Relaxed surfaces of Y5Ir2O12 (C2/m)

Miller indices refer to the conventional cell with roughly a = 12.4 Å, b = 6.0 Å, c = 7.2 Å, beta = 107.0°. A slab's termination, or an adsorbate's site, needn't be the most stable one. Unless it was free, the lattice is the bulk crystal's, which may come from another functional.

A (100) slab with H added as an adsorbate (HIr8O48Y20, net moment 1 μB), relaxed in RPBE with the first 50 atoms held:
77
Lattice="7.2978 0 0 0 12.0963 0 0 0 25.9942" pbc="T T F"
Y 0.193 0 7.217
Y 3.534 0 7.203
O 5.513 1.328 7.189
O 5.513 4.721 7.189
Y 0.193 6.048 7.216
Y 3.534 6.048 7.203
O 5.513 7.376 7.189
O 5.513 10.769 7.189
O 1.866 1.406 7.434
O 1.866 4.642 7.434
O 1.866 7.455 7.434
O 1.866 10.69 7.434
Y 1.861 3.024 9.105
O 4.207 3.024 9.137
O 6.816 3.024 9.138
Y 1.861 9.072 9.105
O 4.207 9.072 9.137
O 6.816 9.072 9.138
Ir 5.513 1.539 9.154
Ir 5.513 4.51 9.154
Ir 5.513 7.587 9.154
Ir 5.513 10.558 9.154
O 4.142 0 9.274
O 6.873 0 9.282
O 4.142 6.048 9.274
O 6.873 6.048 9.282
O 1.841 1.519 10.986
O 1.841 4.53 10.986
O 1.841 7.567 10.986
O 1.841 10.578 10.986
O 5.512 1.437 11.148
O 5.512 4.611 11.148
O 5.512 7.485 11.148
O 5.512 10.659 11.148
Y 3.559 0 11.535
Y 3.559 6.048 11.535
Y 0.1 0 11.623
Y 0.1 6.048 11.623
Y 1.771 3.024 12.721
Y 1.771 9.072 12.721
Y 5.615 3.024 12.805
Y 5.615 9.072 12.805
O 3.66 1.585 13.202
O 3.66 4.463 13.202
O 3.66 7.633 13.202
O 3.66 10.512 13.202
O 0.038 1.505 13.352
O 0.038 4.543 13.351
O 0.038 7.553 13.351
O 0.038 10.591 13.352
O 2.29 9.053 15.048
O 2.288 3.022 15.062
O 5.041 3.021 15.067
O 5.04 9.055 15.056
Y 0.013 0.006 15.228
O 2.355 0.009 15.229
O 4.968 0.01 15.228
Ir 3.659 1.475 15.189
Ir 3.66 4.563 15.199
Y 0.014 6.033 15.231
O 2.347 6.048 15.237
O 4.98 6.049 15.234
Ir 3.659 7.527 15.188
Ir 3.659 10.602 15.19
O 0.012 1.611 16.92
O 0.011 4.426 16.907
O 0.012 7.681 16.922
O 0.01 10.493 16.897
Y 1.683 3.015 17.127
Y 5.64 3.016 17.139
Y 1.668 9.073 17.101
Y 5.656 9.07 17.113
O 3.661 1.654 17.192
O 3.664 4.346 17.159
O 3.661 7.853 17.157
O 3.663 10.607 17.397
H 3.665 11.571 17.573

A (100) slab with H added as an adsorbate (HIr8O48Y20, net moment 1 μB), relaxed in RPBE with the first 50 atoms held:
77
Lattice="7.2978 0 0 0 12.0963 0 0 0 25.9942" pbc="T T F"
Y 0.193 0 7.217
Y 3.534 0 7.203
O 5.513 1.328 7.189
O 5.513 4.721 7.189
Y 0.193 6.048 7.216
Y 3.534 6.048 7.203
O 5.513 7.376 7.189
O 5.513 10.769 7.189
O 1.866 1.406 7.434
O 1.866 4.642 7.434
O 1.866 7.455 7.434
O 1.866 10.69 7.434
Y 1.861 3.024 9.105
O 4.207 3.024 9.137
O 6.816 3.024 9.138
Y 1.861 9.072 9.105
O 4.207 9.072 9.137
O 6.816 9.072 9.138
Ir 5.513 1.539 9.154
Ir 5.513 4.51 9.154
Ir 5.513 7.587 9.154
Ir 5.513 10.558 9.154
O 4.142 0 9.274
O 6.873 0 9.282
O 4.142 6.048 9.274
O 6.873 6.048 9.282
O 1.841 1.519 10.986
O 1.841 4.53 10.986
O 1.841 7.567 10.986
O 1.841 10.578 10.986
O 5.512 1.437 11.148
O 5.512 4.611 11.148
O 5.512 7.485 11.148
O 5.512 10.659 11.148
Y 3.559 0 11.535
Y 3.559 6.048 11.535
Y 0.1 0 11.623
Y 0.1 6.048 11.623
Y 1.771 3.024 12.721
Y 1.771 9.072 12.721
Y 5.615 3.024 12.805
Y 5.615 9.072 12.805
O 3.66 1.585 13.202
O 3.66 4.463 13.202
O 3.66 7.633 13.202
O 3.66 10.512 13.202
O 0.038 1.505 13.352
O 0.038 4.543 13.351
O 0.038 7.553 13.351
O 0.038 10.591 13.352
O 2.281 3.022 15.031
O 2.281 9.073 15.031
O 5.03 3.025 15.068
O 5.029 9.071 15.068
Y 0.031 0 15.242
O 2.348 0 15.205
O 4.978 0 15.223
Ir 3.657 1.479 15.189
Ir 3.626 4.543 15.228
Y 0.112 6.048 15.22
Ir 3.625 7.553 15.227
Ir 3.657 10.616 15.189
O 2.348 6.048 15.301
O 5.038 6.048 15.597
H 4.959 6.049 16.586
O 0.052 1.617 16.911
O 0.012 4.435 16.894
O 0.013 7.661 16.894
O 0.053 10.478 16.91
O 3.663 1.695 17.149
Y 5.667 2.987 17.133
Y 1.712 3.055 17.122
Y 1.712 9.041 17.122
Y 5.666 9.108 17.132
O 3.664 10.4 17.15
O 3.718 4.358 17.227
O 3.718 7.736 17.227
